Relaxed structures from a DFT study of Ga on Al's site at the threading screw (c-type) dislocation in AlN (P63mc)

They can include metastable forms and reference structures, such as a clean host or a free molecule. Learned potentials proposed many of the starting structures, and made any amorphous part.

The defect in the dipole's cell (Al335GaN336, charge -1, net moment 1 μB), relaxed in r2SCAN:
672
Lattice="17.0646 -18.8737 2.4891 20.2065 18.8737 -2.4891 0 0 9.9566" pbc="T T T"
N 26.644 11.687 -1.413
N 17.378 11.669 -1.324
N 15.841 14.325 -1.304
N 20.46 11.691 -1.2
N 23.553 11.695 -1.231
N 18.911 14.402 -1.091
Al 14.23 9.888 -1.022
N 22.007 14.403 -1.042
Al 26.669 9.882 -0.871
Al 15.801 7.221 -0.823
Al 17.352 9.881 -0.762
Al 15.794 12.54 -0.819
N 20.451 17.107 -0.784
Al 25.114 7.192 -0.749
Al 20.454 9.886 -0.651
Al 23.56 9.888 -0.688
Al 25.118 12.579 -0.67
Al 17.349 4.503 -0.557
Al 18.902 7.188 -0.647
Al 22.009 7.187 -0.623
Al 18.898 12.583 -0.617
Al 22.007 12.584 -0.568
Al 20.456 4.494 -0.47
Al 23.574 4.488 -0.53
Al 17.334 15.272 -0.504
Al 20.449 15.277 -0.38
Al 18.906 1.807 -0.234
Al 22.021 1.803 -0.232
N 34.394 1.817 -0.237
N 4.913 4.507 -0.103
Al 1.8 0.884 0.099
Al 4.896 0.884 0.097
Al 35.963 0.881 0.149
N 31.277 1.897 0.074
N 7.979 4.614 0.1
Al 14.12 -0.921 0.201
Al 26.571 -0.934 0.245
N 9.333 2.074 0.177
N 32.854 4.543 0.229
Al 7.939 0.928 0.256
Al 32.8 0.922 0.297
N 9.598 7.206 0.403
Al 15.771 -3.578 0.496
Al 25.084 -3.594 0.508
Al 6.452 3.597 0.486
N 11.157 9.891 0.542
N 11.068 -4.497 0.606
N 11.158 4.503 0.59
N 29.785 -4.518 0.66
Al 29.666 -1.449 0.661
Al 11.063 1.501 0.676
N 29.721 4.514 0.685
Al 12.668 -3.525 0.828
Al 7.978 6.35 0.809
N 12.709 7.203 0.76
Al 26.604 -6.343 0.883
Al 28.078 -3.762 0.915
Al 31.332 3.555 0.925
Al 9.447 3.772 0.886
N 28.187 7.198 0.88
N 14.259 9.898 0.88
N 12.872 1.961 1.041
N 26.632 9.881 1.029
N 7.979 -4.483 1.062
N 31.479 -1.948 1.075
N 26.611 4.497 1.108
N 14.281 4.553 1.097
N 15.817 7.209 1.078
N 25.079 7.193 1.147
N 17.362 9.896 1.136
N 15.809 12.597 1.075
Al 11.133 -6.282 1.185
N 9.562 -1.735 1.229
N 28.188 1.759 1.204
Al 11.117 6.305 1.168
N 20.451 9.894 1.25
N 23.541 9.898 1.212
N 25.091 12.598 1.232
Al 9.573 -8.987 1.324
Al 29.739 -6.295 1.268
N 17.345 4.472 1.343
Al 29.78 6.284 1.286
N 18.901 7.181 1.253
N 21.993 7.184 1.279
Al 12.673 8.999 1.317
N 18.907 12.605 1.282
N 21.998 12.602 1.332
N 4.902 -4.474 1.353
N 20.442 4.472 1.432
N 23.539 4.476 1.373
N 17.355 15.311 1.389
Al 9.565 -3.617 1.518
N 6.429 -1.774 1.535
N 25.066 1.775 1.548
Al 28.205 3.613 1.545
Al 28.221 8.982 1.469
Al 14.22 11.692 1.475
N 20.451 15.304 1.518
Al 8.017 -6.299 1.557
Al 31.32 -3.653 1.618
N 34.396 -1.751 1.648
N 15.769 1.748 1.579
Al 12.704 3.682 1.56
Al 14.236 6.344 1.576
Al 26.66 6.297 1.634
Al 15.786 9.007 1.623
N 3.35 -1.769 1.677
N 18.88 1.767 1.667
N 21.985 1.768 1.67
Al 25.105 8.983 1.719
Al 26.652 11.652 1.67
Al 15.766 14.387 1.744
Al 17.335 6.296 1.813
Al 18.894 8.987 1.801
Al 22.001 8.987 1.835
Al 17.339 11.688 1.752
Al 23.554 11.683 1.847
Al 6.468 -3.609 1.922
Al 15.773 3.606 1.915
Al 25.112 3.604 1.947
Al 20.446 6.29 1.911
Al 23.555 6.29 1.856
Al 20.446 11.685 1.876
N 17.302 -0.93 1.99
N 20.421 -0.926 1.975
N 23.519 -0.935 2
N 1.796 0.925 2
N 4.9 0.931 2.003
N 35.949 0.932 2.046
Al 18.883 14.383 1.986
Al 21.999 14.379 2.035
Al 3.356 -3.6 2.083
N 14.096 -0.975 2.121
N 26.552 -0.95 2.108
N 7.944 0.942 2.121
Al 18.886 3.599 2.072
Al 21.999 3.597 2.082
Al 7.88 -0.885 2.231
Al 10.669 -0.714 2.209
Al 29.344 0.792 2.184
Al 14.138 0.947 2.189
Al 26.545 0.88 2.22
N 32.762 0.96 2.216
N 18.868 -14.375 2.34
N 18.872 -3.611 2.258
N 21.985 -3.616 2.27
Al 32.74 -0.953 2.26
Al 4.89 -0.91 2.344
Al 17.319 0.91 2.335
Al 23.536 0.907 2.341
Al 20.435 17.072 2.286
N 15.75 -14.368 2.437
N 20.43 -6.296 2.438
N 15.754 -3.616 2.392
N 25.097 -3.628 2.413
Al 1.794 -0.909 2.386
N 29.532 -0.929 2.381
Al 35.944 -0.908 2.385
Al 20.435 0.908 2.362
N 10.973 1.003 2.439
N 6.471 3.622 2.392
N 17.317 -11.684 2.521
N 20.426 -11.679 2.489
N 18.875 -8.988 2.523
N 17.321 -6.296 2.494
N 23.544 -6.307 2.531
N 23.522 -11.648 2.607
N 15.77 -8.994 2.638
N 21.98 -8.979 2.554
N 14.209 -11.661 2.702
N 25.099 -8.998 2.733
N 14.21 -6.334 2.696
N 12.639 -3.678 2.734
Al 15.744 -1.766 2.729
Al 18.872 -1.781 2.662
Al 21.978 -1.783 2.673
Al 3.348 1.782 2.683
N 9.551 3.698 2.745
N 8.024 6.326 2.709
N 26.648 -6.328 2.782
N 28.185 -3.7 2.767
Al 25.061 -1.786 2.786
Al 6.431 1.786 2.781
Al 34.38 1.762 2.806
N 31.295 3.695 2.828
Al 17.316 -15.295 2.886
Al 20.419 -15.295 2.862
N 12.645 -8.984 2.893
Al 20.432 -4.477 2.91
Al 18.875 -12.597 3.039
N 11.081 -11.666 3.004
Al 17.331 -4.477 2.968
Al 23.535 -4.484 2.991
Al 28.127 -1.835 3.043
Al 4.904 4.486 2.973
Al 14.211 -15.292 3.058
Al 15.774 -12.594 3.144
Al 21.969 -12.586 3.084
Al 17.334 -9.897 3.15
Al 20.427 -9.887 3.111
Al 18.883 -7.183 3.072
Al 21.978 -7.177 3.096
N 11.085 -6.297 3.086
Al 9.49 1.853 3.051
N 11.158 6.278 3.069
Al 23.515 -9.869 3.224
N 9.534 -8.983 3.223
Al 15.793 -7.201 3.198
N 29.783 -6.273 3.169
Al 14.244 -4.535 3.18
Al 7.974 4.524 3.231
N 29.734 6.306 3.187
N 12.711 8.971 3.218
Al 14.233 -9.883 3.333
Al 25.073 -7.196 3.274
Al 26.613 -4.513 3.27
Al 12.727 -1.955 3.32
Al 32.891 4.538 3.274
Al 12.677 -12.57 3.392
N 9.424 -3.721 3.387
Al 31.35 1.964 3.415
N 28.06 3.732 3.425
N 28.191 8.995 3.369
N 14.268 11.671 3.373
Al 26.634 -9.874 3.473
Al 12.681 -7.198 3.483
N 7.956 -6.326 3.457
N 31.314 -3.503 3.532
N 12.671 3.525 3.458
N 14.25 6.272 3.47
N 26.605 6.336 3.535
Al 9.565 7.195 3.473
N 15.81 8.975 3.521
Al 11.123 -9.891 3.63
Al 28.189 -7.18 3.579
N 25.08 8.999 3.619
Al 11.125 9.892 3.621
N 17.375 11.671 3.648
N 26.636 11.673 3.571
N 15.853 14.362 3.628
Al 11.102 -4.511 3.672
Al 11.074 4.499 3.688
N 17.349 6.267 3.712
N 18.909 8.972 3.701
N 21.998 8.984 3.737
N 23.549 11.7 3.747
Al 9.567 -7.207 3.843
Al 29.707 -4.471 3.753
N 6.428 -3.575 3.832
N 10.963 -1.37 3.804
N 29.603 1.409 3.816
N 15.787 3.563 3.806
Al 29.738 4.501 3.75
N 20.445 6.272 3.81
N 23.533 6.279 3.759
Al 12.663 7.192 3.85
N 20.459 11.689 3.777
N 25.067 3.576 3.857
N 18.917 14.394 3.887
N 22.012 14.404 3.936
N 3.339 -3.571 3.983
N 18.886 3.572 3.97
N 21.98 3.571 3.981
Al 28.215 7.201 3.95
Al 14.227 9.885 3.959
N 7.902 -0.867 4.077
N 14.129 0.867 4.103
N 26.545 0.86 4.073
Al 26.662 9.876 4.111
Al 15.798 12.562 4.139
Al 7.967 -4.593 4.178
Al 9.286 -2.053 4.211
N 4.878 -0.877 4.243
N 32.781 -0.861 4.184
N 17.31 0.876 4.228
N 23.515 0.872 4.241
Al 27.937 2.047 4.235
Al 14.2 4.489 4.152
Al 26.609 4.586 4.227
Al 15.778 7.191 4.155
Al 25.091 7.217 4.232
Al 17.343 9.877 4.212
N 20.475 17.106 4.187
N 1.791 -0.878 4.284
N 35.95 -0.871 4.277
N 20.425 0.878 4.261
Al 12.466 1.768 4.261
Al 18.888 7.185 4.329
Al 20.448 9.885 4.327
Al 23.552 9.896 4.291
Al 25.117 12.582 4.308
Al 4.899 -4.502 4.431
Al 17.317 4.493 4.418
Al 21.996 7.191 4.357
Al 18.899 12.578 4.361
Al 22.006 12.585 4.41
Al 31.192 -1.795 4.463
Al 20.437 4.494 4.508
Al 23.542 4.498 4.452
Al 17.35 15.267 4.471
N 15.808 -1.823 4.625
N 18.895 -1.811 4.561
N 22.005 -1.813 4.574
N 3.376 1.809 4.583
Al 15.712 1.803 4.599
Al 20.458 15.276 4.594
Al 6.429 -1.808 4.671
N 25.135 -1.818 4.688
Al 34.357 -1.797 4.672
N 6.514 1.808 4.682
Al 18.867 1.806 4.736
Al 25.077 1.798 4.675
N 34.433 1.828 4.705
N 17.313 -15.261 4.786
N 20.425 -15.262 4.763
N 20.444 -4.499 4.811
Al 3.341 -1.807 4.761
Al 21.983 1.804 4.751
N 18.877 -12.578 4.94
N 17.335 -4.505 4.867
N 23.566 -4.506 4.894
N 28.285 -1.916 4.889
N 9.694 1.856 4.908
N 4.936 4.497 4.876
N 14.195 -15.257 4.955
N 15.762 -12.573 5.044
N 21.986 -12.571 4.985
N 17.33 -9.895 5.05
N 20.436 -9.884 5.012
N 18.886 -7.194 4.973
N 21.997 -7.188 4.998
N 23.543 -9.877 5.123
N 15.791 -7.223 5.097
N 14.269 -4.611 5.076
Al 17.353 -0.882 5.062
Al 20.45 -0.885 5.053
Al 23.564 -0.884 5.085
Al 1.813 0.885 5.077
Al 4.93 0.881 5.086
Al 35.982 0.886 5.119
N 8.055 4.514 5.121
Al 17.304 -17.092 5.191
N 14.213 -9.872 5.232
N 25.11 -7.208 5.171
N 26.686 -4.534 5.162
N 12.915 -2.072 5.152
Al 14.31 -0.926 5.228
Al 26.761 -0.941 5.186
Al 8.124 0.923 5.185
N 32.897 4.609 5.171
N 12.655 -12.53 5.285
Al 18.895 -3.577 5.337
Al 22 -3.579 5.347
Al 32.925 0.934 5.32
N 31.508 2.054 5.26
Al 18.87 -14.396 5.417
N 26.669 -9.89 5.372
N 12.651 -7.201 5.386
N 9.61 7.192 5.371
Al 15.766 -14.397 5.514
N 11.092 -9.882 5.531
N 28.239 -7.205 5.477
Al 20.439 -6.276 5.517
Al 15.797 -3.594 5.458
Al 25.109 -3.582 5.5
Al 6.475 3.58 5.48
N 11.157 9.878 5.52
Al 17.331 -11.697 5.599
Al 20.425 -11.688 5.567
Al 18.885 -8.985 5.6
Al 21.978 -8.975 5.634
Al 17.344 -6.284 5.569
Al 23.542 -6.278 5.612
N 11.09 -4.498 5.571
N 11.178 4.499 5.581
Al 23.513 -11.67 5.695
Al 15.798 -9 5.718
N 9.539 -7.195 5.743
N 29.826 -4.506 5.65
Al 11.186 -1.498 5.654
N 29.718 4.515 5.652
N 12.705 7.188 5.747
Al 14.236 -11.672 5.776
Al 25.082 -8.987 5.812
Al 14.271 -6.346 5.789
Al 28.207 -3.536 5.845
Al 29.776 1.377 5.758
Al 9.578 3.528 5.806
Al 8.017 6.294 5.78
Al 26.642 -6.295 5.854
Al 12.802 -3.769 5.863
N 28.183 7.215 5.851
N 14.262 9.877 5.857
Al 12.679 -8.993 5.971
N 9.376 -1.958 6.023
Al 31.413 3.749 5.959
N 14.268 4.484 6.034
N 26.642 9.904 6.011
N 15.85 12.534 6.039
Al 11.121 -11.68 6.088
Al 11.131 -6.3 6.15
N 7.967 -4.548 6.082
N 27.978 1.945 6.051
N 26.604 4.553 6.129
N 15.811 7.185 6.05
N 25.076 7.214 6.131
N 17.371 9.869 6.111
N 12.684 1.738 6.2
Al 11.114 6.284 6.158
N 18.904 7.174 6.23
N 20.456 9.889 6.228
N 23.543 9.906 6.191
N 25.104 12.609 6.208
Al 9.574 -8.992 6.3
Al 29.741 -6.28 6.253
N 4.902 -4.468 6.331
N 31.472 -1.81 6.348
N 17.346 4.474 6.321
Al 29.773 6.302 6.253
N 21.995 7.184 6.258
Al 12.674 8.986 6.296
N 18.92 12.591 6.263
N 22.008 12.603 6.31
N 20.446 4.47 6.41
N 23.54 4.474 6.352
Al 28.227 8.996 6.448
Al 14.237 11.67 6.442
N 17.385 15.29 6.38
Al 9.544 -3.678 6.543
N 15.817 1.775 6.503
Al 12.681 3.619 6.49
Al 14.231 6.299 6.53
N 20.472 15.301 6.494
Al 8.011 -6.34 6.559
Al 31.336 -3.654 6.604
N 34.479 -1.773 6.573
N 6.479 -1.745 6.568
N 25.097 1.745 6.572
N 18.896 1.769 6.638
Al 28.186 3.662 6.595
Al 26.656 6.336 6.633
Al 15.788 8.986 6.596
Al 26.676 11.686 6.648
N 3.369 -1.765 6.662
N 21.998 1.765 6.653
Al 25.109 9.002 6.701
Al 17.362 11.651 6.731
Al 17.338 6.293 6.791
Al 23.558 6.291 6.835
Al 18.902 8.976 6.78
Al 22.007 8.987 6.814
Al 23.566 11.69 6.825
Al 15.844 14.28 6.751
Al 6.475 -3.604 6.902
Al 15.78 3.61 6.892
Al 25.116 3.597 6.925
Al 20.45 6.287 6.889
Al 20.459 11.68 6.855
N 17.348 -0.93 6.968
N 20.45 -0.926 6.954
N 23.567 -0.936 6.981
N 1.821 0.926 6.978
N 4.943 0.932 6.981
N 35.985 0.933 7.024
Al 18.892 3.6 7.047
Al 18.913 14.371 6.964
Al 22.018 14.379 7.013
N 17.324 -17.06 7.091
Al 3.362 -3.598 7.065
N 26.763 -0.992 7.104
N 14.304 -0.939 7.093
Ga 30.134 -0.611 7.082
N 8.15 0.977 7.106
Al 22.005 3.595 7.063
N 18.888 -3.612 7.238
N 22.001 -3.617 7.247
Al 8.111 -0.945 7.174
Al 11.574 0.722 7.181
Al 14.365 0.887 7.202
Al 26.722 0.924 7.183
N 32.918 0.942 7.185
N 18.879 -14.376 7.318
Al 4.93 -0.908 7.326
Al 32.999 -0.899 7.275
Al 17.357 0.911 7.309
Al 20.452 0.908 7.341
Al 23.563 0.904 7.328
Al 20.476 17.066 7.272
N 15.764 -14.363 7.415
N 20.438 -6.299 7.417
N 15.778 -3.619 7.364
N 25.12 -3.629 7.395
N 11.278 -0.995 7.413
Al 1.817 -0.908 7.364
Al 35.995 -0.909 7.365
N 6.492 3.618 7.376
N 17.325 -11.682 7.5
N 20.437 -11.684 7.468
N 18.881 -8.99 7.501
N 21.99 -8.989 7.533
N 17.33 -6.3 7.47
N 23.552 -6.306 7.512
N 23.546 -11.679 7.591
N 15.778 -8.987 7.618
Al 18.9 -1.781 7.644
Al 22.006 -1.784 7.648
N 14.224 -11.641 7.676
N 25.105 -9.006 7.709
N 14.227 -6.321 7.689
N 26.662 -6.343 7.745
N 12.697 -3.693 7.722
N 28.241 -3.691 7.747
Al 25.134 -1.775 7.723
N 29.786 1.207 7.713
Al 3.374 1.782 7.657
Al 6.503 1.768 7.716
N 9.607 3.68 7.712
N 8.036 6.335 7.672
Al 20.432 -15.296 7.84
Al 15.817 -1.784 7.75
Al 34.442 1.784 7.82
N 31.348 3.736 7.821
Al 17.326 -15.293 7.864
N 12.648 -8.976 7.871
Al 17.345 -4.483 7.943
Al 20.444 -4.479 7.888
Al 14.223 -15.277 8.024
Al 18.882 -12.597 8.018
N 11.088 -11.657 7.991
Al 23.548 -4.48 7.972
Al 12.757 -1.848 8.025
Al 4.916 4.478 7.954
Al 15.781 -12.587 8.12
Al 21.98 -12.596 8.065
Al 17.339 -9.895 8.13
Al 20.433 -9.89 8.089
Al 18.89 -7.185 8.051
Al 21.985 -7.181 8.075
N 11.09 -6.272 8.051
N 11.162 6.298 8.06
Al 23.526 -9.888 8.2
N 9.538 -8.964 8.201
Al 15.803 -7.196 8.185
Al 25.081 -7.202 8.244
N 29.784 -6.311 8.153
Al 14.274 -4.519 8.207
Al 26.637 -4.531 8.204
Al 31.383 1.897 8.178
Al 8.002 4.537 8.16
N 29.739 6.302 8.153
N 12.712 8.982 8.195
Al 14.241 -9.869 8.313
Al 28.187 -1.942 8.286
Al 9.518 1.958 8.3
Al 32.923 4.541 8.295
N 28.195 8.989 8.348
N 14.268 11.669 8.344
Al 12.704 -12.531 8.376
Al 26.635 -9.89 8.449
N 9.577 -3.52 8.441
N 12.823 3.724 8.36
N 14.29 6.327 8.431
Al 12.684 -7.187 8.457
N 7.997 -6.268 8.454
N 31.447 -3.75 8.462
N 28.202 3.571 8.488
N 26.641 6.29 8.527
Al 9.566 7.198 8.457
N 15.821 8.992 8.497
Al 11.125 -9.878 8.611
Al 28.189 -7.197 8.561
Al 11.145 4.512 8.647
N 25.093 8.987 8.599
Al 11.123 9.886 8.599
Al 11.174 -4.494 8.669
Al 29.768 -4.516 8.724
Al 29.807 4.508 8.746
N 17.362 6.277 8.694
N 23.547 6.271 8.734
N 18.915 8.973 8.681
N 22.004 8.981 8.715
Al 9.585 -7.186 8.834
N 6.46 -3.56 8.793
N 29.92 -1.337 8.774
N 11.282 1.375 8.78
N 15.819 3.576 8.802
N 25.098 3.563 8.817
N 20.456 6.271 8.789
Al 12.68 7.206 8.816
N 18.908 3.572 8.947
Al 28.229 7.192 8.938
N 3.361 -3.571 8.963
N 14.343 0.87 9.049
N 22.002 3.571 8.961
Al 8.048 -4.486 9.136
N 8.12 -0.864 9.089
N 32.993 -0.871 9.122
N 26.738 0.856 9.09
Al 14.281 4.594 9.15
Al 31.575 -2.032 9.209
Al 9.782 -1.766 9.249
N 4.938 -0.875 9.219
N 17.367 0.878 9.208
N 20.455 0.879 9.24
N 23.568 0.873 9.221
Al 28.451 1.75 9.173
Al 12.96 2.056 9.185
Al 26.683 4.493 9.181
N 1.823 -0.879 9.263
N 36.007 -0.878 9.266
Al 4.931 -4.491 9.407
N 18.866 -1.809 9.544
N 21.977 -1.815 9.546
Al 6.537 -1.801 9.587
N 25.059 -1.835 9.615
N 3.353 1.811 9.556
N 6.439 1.825 9.612
Al 15.818 1.81 9.64
Al 25.179 1.795 9.6
N 20.438 -15.262 9.74
Al 3.383 -1.805 9.732
N 15.73 -1.807 9.652
Al 34.449 -1.811 9.707
N 17.325 -15.258 9.765
N 17.309 -4.496 9.846
N 20.429 -4.498 9.789
N 14.215 -15.248 9.927
N 18.879 -12.575 9.918
N 23.541 -4.512 9.872
N 12.548 -1.854 9.883
N 15.767 -12.566 10.021
N 21.989 -12.577 9.965
N 17.324 -9.884 10.029
N 20.432 -9.884 9.99
N 18.875 -7.189 9.952
N 21.985 -7.192 9.974
Al 20.43 -0.885 10.031
N 23.536 -9.884 10.097
N 15.766 -7.192 10.082
N 25.087 -7.234 10.144
N 26.607 -4.623 10.099
N 14.19 -4.511 10.098
N 27.957 -2.09 10.116
Al 17.315 -0.879 10.052
Al 23.527 -0.887 10.052
Al 17.329 -17.09 10.171
N 14.211 -9.863 10.212
N 12.67 -12.528 10.274
Al 18.878 -3.576 10.315
Al 21.984 -3.58 10.326
Al 18.88 -14.394 10.395
N 26.665 -9.892 10.351
N 12.637 -7.189 10.355
Al 15.78 -14.388 10.491
Al 20.427 -11.688 10.545
N 11.092 -9.876 10.508
N 28.223 -7.213 10.464
Al 20.43 -6.275 10.494
Al 17.333 -11.689 10.578
Al 18.881 -8.982 10.579
Al 21.975 -8.977 10.61
Al 17.333 -6.275 10.551
Al 23.53 -6.285 10.586
Al 23.517 -11.674 10.664
Al 15.789 -8.981 10.698
N 9.542 -7.187 10.73
Al 14.244 -11.663 10.762
Al 25.071 -9.001 10.789
Al 14.23 -6.291 10.761
Al 12.678 -8.981 10.949
Al 11.126 -11.677 11.061
N 17.309 -17.062 12.072
